Relaxed structures: Fm-3m TiN(100) on F-43m BP(100)

9 cells of TiN(100) on 8 of BP(100), with [01-1] along [001]; the film is strained by +0.8% and +0.8% in the plane and −0.1% along its normal. The learned potential PET-MAD placed the film on the substrate, for up to three pairs of terminations. DFT then relaxed up to 6 Å on each side of the interface, with the rest of the substrate held and the rest of the film rigid, and the same atoms of each slab alone.

The interface (80 B, 54 N, 80 P and 54 Ti atoms), relaxed in r2SCAN+rVV10:
268
Lattice="6.4021 6.4021 0 -6.4021 6.4021 0 0 0 48" pbc="T T F"
B 3.195 3.197 7.076
B -0.006 6.398 7.076
B 6.396 6.398 7.076
B 3.195 9.599 7.076
P -0.001 1.741 7.351
P 0.002 4.653 7.353
P -3.202 4.942 7.351
P 3.2 4.942 7.351
P -3.199 7.854 7.353
P 3.203 7.854 7.353
P -0.001 8.143 7.351
P 0.002 11.055 7.353
B -1.598 1.602 8.549
B 1.6 1.599 8.547
B -4.799 4.803 8.549
B -1.601 4.8 8.547
B 1.603 4.803 8.549
B 4.801 4.8 8.547
B -1.598 8.004 8.549
B 1.6 8.001 8.547
P -1.596 3.201 9.692
P 1.599 3.201 9.691
P -4.797 6.402 9.692
P -1.602 6.402 9.691
P 1.605 6.402 9.692
P 4.8 6.402 9.691
P -1.596 9.603 9.692
P 1.599 9.603 9.691
B 0 0 10.817
B -3.201 3.201 10.817
B 0.001 3.202 10.817
B 3.201 3.201 10.817
B -3.2 6.403 10.817
B 0 6.402 10.817
B 3.202 6.403 10.817
B 0.001 9.604 10.817
P 0 1.601 11.948
P -3.201 4.802 11.948
P 0 4.802 11.948
P 3.201 4.802 11.948
P -3.201 8.003 11.948
P 0 8.003 11.948
P 3.201 8.003 11.948
P 0 11.204 11.948
B -1.601 1.601 13.079
B 1.6 1.601 13.079
B -4.802 4.802 13.079
B -1.6 4.802 13.079
B 1.601 4.802 13.079
B 4.802 4.802 13.079
B -1.601 8.003 13.079
B 1.601 8.003 13.079
P -1.601 3.201 14.211
P 1.6 3.201 14.211
P -4.802 6.402 14.211
P -1.601 6.402 14.211
P 1.6 6.402 14.211
P 4.802 6.402 14.211
P -1.601 9.603 14.211
P 1.601 9.603 14.211
B 0 0 15.343
B -3.201 3.201 15.343
B 0 3.201 15.343
B 3.201 3.201 15.343
B -3.201 6.402 15.343
B 0 6.402 15.343
B 3.201 6.402 15.343
B 0 9.603 15.343
P 0 1.601 16.475
P -3.201 4.802 16.475
P 0 4.802 16.475
P 3.201 4.802 16.475
P -3.201 8.003 16.475
P 0 8.003 16.475
P 3.201 8.003 16.475
P 0 11.204 16.475
B -1.601 1.601 17.606
B 1.601 1.601 17.606
B -4.802 4.802 17.606
B -1.6 4.802 17.606
B 1.601 4.802 17.606
B 4.802 4.802 17.606
B -1.601 8.003 17.606
B 1.601 8.003 17.606
P -1.601 3.201 18.738
P 1.6 3.201 18.738
P -4.802 6.402 18.738
P -1.601 6.402 18.738
P 1.6 6.402 18.738
P 4.802 6.402 18.738
P -1.601 9.603 18.738
P 1.601 9.603 18.738
B 0 0 19.87
B -3.201 3.201 19.87
B 0 3.201 19.87
B 3.201 3.201 19.87
B -3.201 6.402 19.87
B 0 6.402 19.87
B 3.201 6.402 19.87
B 0 9.603 19.87
P 0 1.601 21.002
P -3.201 4.802 21.002
P 0 4.802 21.002
P 3.201 4.802 21.002
P -3.201 8.003 21.002
P 0 8.003 21.002
P 3.201 8.003 21.002
P 0 11.204 21.002
B -1.601 1.601 22.133
B 1.6 1.601 22.133
B -4.802 4.802 22.133
B -1.6 4.802 22.133
B 1.601 4.802 22.133
B 4.802 4.802 22.133
B -1.601 8.003 22.133
B 1.601 8.003 22.133
P -1.623 3.201 23.294
P 1.579 3.201 23.251
P -4.804 6.38 23.261
P -1.599 6.38 23.261
P 1.599 6.424 23.261
P 4.803 6.424 23.261
P -1.581 9.603 23.251
P 1.623 9.603 23.294
B 3.2 3.2 24.319
B -0.001 0 24.392
B -0.029 3.2 24.41
B -3.201 6.32 24.388
B 0 6.402 24.392
B 3.2 6.483 24.388
B 0.027 9.603 24.409
B -3.201 3.2 24.506
P 3.2 4.855 25.374
P -3.202 7.947 25.376
P -0.008 1.59 25.535
P -0.007 4.811 25.534
P 0.005 7.992 25.534
P 0.005 11.213 25.533
P -3.203 4.779 25.702
P 3.2 8.023 25.702
B 1.662 4.822 26.522
B 4.738 4.822 26.521
B -4.74 7.98 26.523
B -1.664 7.979 26.523
B -1.513 1.568 26.835
B -1.513 4.832 26.834
B 1.51 7.97 26.835
B 1.51 11.234 26.834
P 1.984 3.201 27.493
P -1.986 9.602 27.491
P 1.554 6.225 27.856
P 4.847 6.224 27.856
P -4.849 6.576 27.856
P -1.555 6.576 27.856
P -1.183 3.201 27.961
P 1.179 9.603 27.961
B 0.685 3.208 28.875
B 3.2 5.96 28.861
B -3.202 6.838 28.86
B -0.69 9.615 28.875
N 3.197 5.365 30.229
N -3.205 7.428 30.231
Ti 0.954 0.998 30.326
N 1.004 3.194 30.298
Ti 0.955 5.39 30.322
Ti -0.965 7.4 30.329
N -1.012 9.595 30.297
Ti -0.965 11.791 30.322
N -1.087 1.091 30.441
N -1.087 5.302 30.441
N 1.078 7.492 30.44
Ti -3.205 9.595 30.382
N 1.078 11.705 30.44
Ti -1.217 3.197 30.473
Ti -3.205 5.248 30.529
Ti 3.197 7.547 30.529
Ti 1.208 9.598 30.473
N 3.197 9.598 30.486
Ti 1.086 3.196 32.397
N 1.066 5.332 32.432
Ti 3.197 5.319 32.407
N 5.327 5.332 32.433
N -5.336 7.461 32.432
Ti -3.206 7.474 32.406
N -1.075 7.461 32.432
N -3.205 9.597 32.383
Ti -1.095 9.599 32.397
Ti -1.038 1.048 32.522
N -1.067 3.195 32.506
N -3.206 5.339 32.5
Ti -1.038 5.341 32.523
Ti 1.029 7.45 32.522
N 3.196 7.454 32.5
N 1.058 9.597 32.506
Ti 1.029 11.743 32.523
Ti 3.196 9.597 32.586
Ti -3.205 9.597 34.512
Ti -1.077 3.196 34.57
N 1.068 3.195 34.553
Ti -3.206 5.334 34.567
N -1.066 5.335 34.603
Ti 1.071 5.329 34.571
N 3.197 5.325 34.554
Ti 5.323 5.329 34.571
Ti -5.332 7.462 34.57
N -3.206 7.467 34.554
Ti -1.079 7.462 34.569
N 1.057 7.457 34.603
Ti 3.197 7.457 34.567
N 5.336 7.457 34.603
N -1.077 9.597 34.553
Ti 1.069 9.598 34.57
N 3.197 9.597 34.632
N 1.057 11.737 34.603
N -1.07 3.195 36.657
Ti 1.062 3.196 36.685
N -3.204 5.329 36.657
Ti -1.072 5.33 36.685
N 1.064 5.329 36.657
Ti 3.196 5.33 36.685
N -5.338 7.463 36.657
Ti -3.206 7.464 36.685
N -1.07 7.463 36.657
Ti 1.062 7.464 36.685
N 3.198 7.463 36.657
Ti 5.33 7.464 36.685
N -3.204 9.597 36.657
Ti -1.072 9.598 36.685
N 1.064 9.597 36.657
Ti 3.196 9.598 36.685
N -1.07 11.731 36.657
Ti 1.062 11.732 36.685
Ti -1.072 3.193 38.76
N 1.064 3.193 38.78
Ti -3.205 5.327 38.76
N -1.07 5.327 38.78
Ti 1.063 5.327 38.76
N 3.198 5.327 38.78
Ti -5.34 7.462 38.76
N -3.204 7.461 38.78
Ti -1.071 7.462 38.76
N 1.064 7.461 38.78
Ti 3.197 7.462 38.76
N 5.332 7.461 38.78
Ti -3.205 9.596 38.76
N -1.07 9.595 38.78
Ti 1.063 9.596 38.76
N 3.198 9.595 38.78
Ti -1.071 11.73 38.76
N 1.064 11.729 38.78
Ti 1.065 3.193 40.752
Ti -1.069 5.327 40.752
Ti 3.199 5.327 40.752
Ti -3.203 7.461 40.752
Ti 1.065 7.461 40.752
Ti 5.333 7.461 40.752
Ti -1.069 9.595 40.752
Ti 3.199 9.595 40.752
Ti 1.065 11.729 40.752
N -1.069 3.195 40.926
N -3.203 5.329 40.926
N 1.065 5.329 40.926
N -5.337 7.463 40.926
N -1.069 7.463 40.926
N 3.2 7.463 40.926
N -3.203 9.597 40.926
N 1.066 9.597 40.926
N -1.069 11.731 40.926

The strained slab of Fm-3m TiN(100) alone (54 N and 54 Ti atoms), relaxed in r2SCAN+rVV10:
108
Lattice="6.4021 6.4021 0 -6.4021 6.4021 0 0 0 24" pbc="T T F"
N 1.063 3.194 6.723
N -1.071 5.328 6.723
N 3.197 5.328 6.723
N -3.205 7.462 6.723
N 1.063 7.462 6.723
N 5.331 7.463 6.723
N -1.071 9.597 6.723
N 3.197 9.596 6.723
N 1.063 11.73 6.723
Ti -1.071 3.195 6.885
Ti -3.205 5.329 6.885
Ti 1.063 5.328 6.885
Ti -5.339 7.463 6.885
Ti -1.071 7.462 6.885
Ti 3.197 7.463 6.885
Ti -3.205 9.596 6.885
Ti 1.063 9.597 6.885
Ti -1.071 11.73 6.885
N -1.071 3.195 8.843
N -3.205 5.328 8.843
N 1.063 5.328 8.843
N -5.339 7.463 8.843
N -1.071 7.463 8.843
N 3.197 7.463 8.843
N -3.205 9.597 8.843
N 1.063 9.597 8.843
N -1.071 11.73 8.843
Ti 1.063 3.194 8.905
Ti -1.071 5.329 8.905
Ti 3.197 5.329 8.905
Ti -3.205 7.463 8.905
Ti 1.063 7.463 8.905
Ti 5.331 7.463 8.905
Ti -1.071 9.596 8.905
Ti 3.197 9.596 8.905
Ti 1.063 11.731 8.905
Ti -1.071 3.195 10.944
Ti -3.205 5.329 10.944
Ti 1.063 5.329 10.944
Ti -5.339 7.463 10.944
Ti -1.071 7.463 10.944
Ti 3.197 7.463 10.944
Ti -3.205 9.597 10.944
Ti 1.063 9.597 10.944
Ti -1.071 11.731 10.944
N 1.063 3.195 10.985
N -1.071 5.329 10.985
N 3.197 5.329 10.985
N -3.205 7.463 10.985
N 1.063 7.463 10.985
N 5.331 7.463 10.985
N -1.071 9.597 10.985
N 3.197 9.597 10.985
N 1.063 11.731 10.985
N -1.069 3.194 13.041
N -3.203 5.328 13.041
N 1.065 5.328 13.041
N -5.338 7.462 13.041
N -1.069 7.462 13.041
N 3.199 7.462 13.041
N -3.203 9.596 13.041
N 1.065 9.596 13.041
N -1.069 11.73 13.041
Ti 1.062 3.195 13.069
Ti -1.072 5.329 13.069
Ti 3.196 5.329 13.069
Ti -3.206 7.463 13.069
Ti 1.062 7.463 13.069
Ti 5.33 7.463 13.069
Ti -1.072 9.597 13.069
Ti 3.196 9.597 13.069
Ti 1.062 11.731 13.069
Ti -1.071 3.193 15.145
Ti -3.205 5.327 15.145
Ti 1.063 5.327 15.145
Ti -5.339 7.461 15.145
Ti -1.071 7.461 15.145
Ti 3.197 7.461 15.145
Ti -3.205 9.595 15.145
Ti 1.063 9.595 15.145
Ti -1.071 11.729 15.145
N 1.064 3.192 15.164
N -1.07 5.327 15.164
N 3.199 5.327 15.164
N -3.204 7.461 15.164
N 1.064 7.461 15.164
N 5.333 7.461 15.164
N -1.07 9.595 15.164
N 3.199 9.595 15.164
N 1.064 11.729 15.164
Ti 1.065 3.192 17.137
Ti -1.069 5.326 17.137
Ti 3.199 5.326 17.137
Ti -3.203 7.46 17.137
Ti 1.065 7.46 17.137
Ti 5.333 7.46 17.137
Ti -1.069 9.594 17.137
Ti 3.199 9.594 17.137
Ti 1.065 11.728 17.137
N -1.068 3.195 17.31
N -3.202 5.329 17.31
N 1.066 5.329 17.31
N -5.336 7.463 17.31
N -1.068 7.463 17.31
N 3.2 7.463 17.31
N -3.202 9.597 17.31
N 1.066 9.597 17.31
N -1.068 11.731 17.31

The interface (80 B, 54 N, 80 P and 54 Ti atoms), relaxed in r2SCAN+rVV10:
268
Lattice="6.4021 6.4021 0 -6.4021 6.4021 0 0 0 50.4" pbc="T T F"
P 0.001 4.794 7.159
P -3.2 7.995 7.159
P 3.202 7.995 7.159
P 0.001 11.196 7.159
B -1.128 4.801 8.628
B 1.129 4.803 8.632
B -4.329 8.002 8.628
B -2.072 8.004 8.632
B 2.073 8.002 8.628
B 4.33 8.004 8.632
B -1.128 11.203 8.628
B 1.129 11.205 8.632
P -1.6 3.201 9.608
P 1.602 3.201 9.606
P -4.801 6.402 9.608
P -1.599 6.402 9.606
P 1.602 6.402 9.608
P 4.803 6.402 9.606
P -1.599 9.603 9.608
P 1.602 9.603 9.606
B 0.001 0.044 10.762
B -3.2 3.245 10.762
B 0.001 3.156 10.763
B 3.202 3.245 10.762
B -3.2 6.357 10.763
B 0.001 6.446 10.762
B 3.202 6.357 10.763
B 0.001 9.558 10.763
P 0 1.599 11.913
P -3.201 4.801 11.913
P 0.001 4.801 11.874
P 3.201 4.801 11.913
P -3.2 8.002 11.874
P 0 8.002 11.913
P 3.202 8.002 11.874
P 0.001 11.203 11.874
B -1.601 1.601 13.025
B 1.6 1.601 13.025
B -4.802 4.802 13.025
B -1.6 4.802 13.025
B 1.601 4.802 13.025
B 4.802 4.802 13.025
B -1.601 8.003 13.025
B 1.601 8.003 13.025
P -1.601 3.201 14.157
P 1.6 3.201 14.157
P -4.802 6.402 14.157
P -1.601 6.402 14.157
P 1.6 6.402 14.157
P 4.802 6.402 14.157
P -1.601 9.603 14.157
P 1.601 9.603 14.157
B 0 0 15.288
B -3.201 3.201 15.288
B 0 3.201 15.288
B 3.201 3.201 15.288
B -3.201 6.402 15.288
B 0 6.402 15.288
B 3.201 6.402 15.288
B 0 9.603 15.288
P 0 1.601 16.42
P -3.201 4.802 16.42
P 0 4.802 16.42
P 3.201 4.802 16.42
P -3.201 8.003 16.42
P 0 8.003 16.42
P 3.201 8.003 16.42
P 0 11.204 16.42
B -1.601 1.601 17.552
B 1.601 1.601 17.552
B -4.802 4.802 17.552
B -1.6 4.802 17.552
B 1.601 4.802 17.552
B 4.802 4.802 17.552
B -1.601 8.003 17.552
B 1.601 8.003 17.552
P -1.601 3.201 18.684
P 1.6 3.201 18.684
P -4.802 6.402 18.684
P -1.601 6.402 18.684
P 1.6 6.402 18.684
P 4.802 6.402 18.684
P -1.601 9.603 18.684
P 1.601 9.603 18.684
B 0 0 19.815
B -3.201 3.201 19.815
B 0 3.201 19.815
B 3.201 3.201 19.815
B -3.201 6.402 19.815
B 0 6.402 19.815
B 3.201 6.402 19.815
B 0 9.603 19.815
P 0 1.601 20.947
P -3.201 4.802 20.947
P 0 4.802 20.947
P 3.201 4.802 20.947
P -3.201 8.003 20.947
P 0 8.003 20.947
P 3.201 8.003 20.947
P 0 11.204 20.947
B -1.601 1.601 22.079
B 1.6 1.601 22.079
B -4.802 4.802 22.079
B -1.6 4.802 22.079
B 1.601 4.802 22.079
B 4.802 4.802 22.079
B -1.601 8.003 22.079
B 1.601 8.003 22.079
P -1.601 3.201 23.211
P 1.6 3.201 23.211
P -4.802 6.402 23.211
P -1.601 6.402 23.211
P 1.6 6.402 23.211
P 4.802 6.402 23.211
P -1.601 9.603 23.211
P 1.601 9.603 23.211
B -0.002 0.015 24.337
B -0.002 3.186 24.336
B 3.201 3.209 24.336
B -3.201 6.394 24.337
B 0.002 6.418 24.337
B 0.002 9.587 24.336
B -3.201 3.206 24.361
B 3.201 6.396 24.362
P 0 4.802 25.412
P -3.2 8.003 25.444
P 0 11.203 25.412
P 0.003 1.601 25.518
P -3.201 4.812 25.496
P 3.2 4.79 25.497
P -0.002 8.003 25.519
P 3.201 8.002 25.507
B -1.532 4.824 26.573
B 1.532 4.779 26.574
B -4.739 8.002 26.622
B -1.662 8.003 26.624
B -1.532 11.183 26.573
B 1.532 11.228 26.574
B 1.618 8.003 26.674
B 4.785 8.003 26.673
P 1.612 3.212 27.769
P -1.606 3.282 27.773
P 1.606 6.321 27.774
P 4.797 6.322 27.774
P -4.789 6.391 27.77
P -1.611 6.39 27.769
P -1.611 9.617 27.768
P 1.606 9.685 27.773
B 3.201 3.85 28.732
B -3.201 3.859 28.688
B 3.201 5.746 28.688
B -3.2 5.755 28.734
B -0.005 0.367 28.753
B -0.006 2.836 28.753
B 0.006 6.768 28.753
B 0.007 9.239 28.753
P -0.356 1.602 30.112
P 0.353 8.003 30.112
P -3.201 4.767 30.34
P 3.199 4.837 30.339
Ti -3.211 3.789 32.546
Ti 3.191 5.816 32.546
Ti -1.11 1.602 32.635
Ti 1.091 8.004 32.634
N 3.192 8.004 32.611
N 1.104 1.602 32.693
N -1.047 3.728 32.67
Ti 1.072 3.74 32.723
Ti -5.331 5.865 32.723
Ti -1.091 5.865 32.722
N 1.028 5.877 32.669
N 5.355 5.877 32.67
N -1.124 8.004 32.693
Ti -1.091 10.142 32.722
N 1.028 10.13 32.669
N 3.191 3.67 32.756
N -3.211 5.935 32.756
Ti -3.211 8.004 32.807
N -1.085 1.602 34.71
N -3.211 3.726 34.693
N 1.054 3.74 34.713
N -5.348 5.865 34.713
N -1.074 5.865 34.713
N 3.191 5.879 34.693
N 1.066 8.004 34.71
N -1.074 10.142 34.713
Ti 1.016 1.602 34.779
Ti -1.095 3.71 34.758
Ti 3.191 3.786 34.786
Ti -3.211 5.819 34.786
Ti 1.076 5.896 34.758
Ti 5.306 5.895 34.758
N -3.211 8.004 34.76
Ti -1.036 8.004 34.779
Ti 3.191 8.004 34.752
Ti 1.076 10.111 34.758
Ti -1.077 1.601 36.835
Ti 1.059 3.732 36.833
Ti -5.343 5.873 36.833
Ti -1.079 5.873 36.832
Ti 1.057 8.003 36.835
Ti -1.079 10.134 36.832
N 1.055 1.602 36.872
Ti -3.211 3.737 36.856
N -1.081 3.737 36.867
N 3.191 3.737 36.875
N -3.211 5.868 36.875
N 1.061 5.868 36.866
Ti 3.191 5.868 36.856
N 5.322 5.868 36.867
Ti -3.211 8.004 36.85
N -1.075 8.004 36.872
N 3.191 8.004 36.859
N 1.061 10.139 36.866
N -1.076 1.601 38.932
N -3.21 3.735 38.932
N 1.058 3.735 38.932
N -5.344 5.869 38.932
N -1.076 5.869 38.932
N 3.192 5.869 38.932
N -3.21 8.003 38.932
N 1.058 8.003 38.932
N -1.076 10.137 38.932
Ti 1.056 1.602 38.961
Ti -1.078 3.736 38.961
Ti 3.19 3.736 38.961
Ti -3.212 5.87 38.961
Ti 1.056 5.87 38.961
Ti 5.324 5.87 38.961
Ti -1.078 8.004 38.961
Ti 3.19 8.004 38.961
Ti 1.056 10.138 38.961
Ti -1.077 1.599 41.036
Ti -3.211 3.734 41.036
Ti 1.057 3.734 41.036
Ti -5.345 5.868 41.036
Ti -1.077 5.868 41.036
Ti 3.191 5.868 41.036
Ti -3.211 8.002 41.036
Ti 1.057 8.002 41.036
Ti -1.077 10.136 41.036
N 1.058 1.599 41.055
N -1.076 3.733 41.055
N 3.192 3.733 41.055
N -3.21 5.867 41.055
N 1.058 5.867 41.055
N 5.326 5.867 41.055
N -1.076 8.001 41.055
N 3.192 8.001 41.055
N 1.058 10.135 41.055
Ti 1.059 1.599 43.028
Ti -1.075 3.733 43.028
Ti 3.193 3.733 43.028
Ti -3.209 5.867 43.028
Ti 1.059 5.867 43.028
Ti 5.327 5.867 43.028
Ti -1.075 8.001 43.028
Ti 3.193 8.001 43.028
Ti 1.059 10.135 43.028
N -1.074 1.601 43.201
N -3.208 3.735 43.201
N 1.06 3.735 43.201
N -5.342 5.869 43.201
N -1.074 5.869 43.201
N 3.194 5.869 43.201
N -3.208 8.003 43.201
N 1.06 8.003 43.201
N -1.074 10.137 43.201
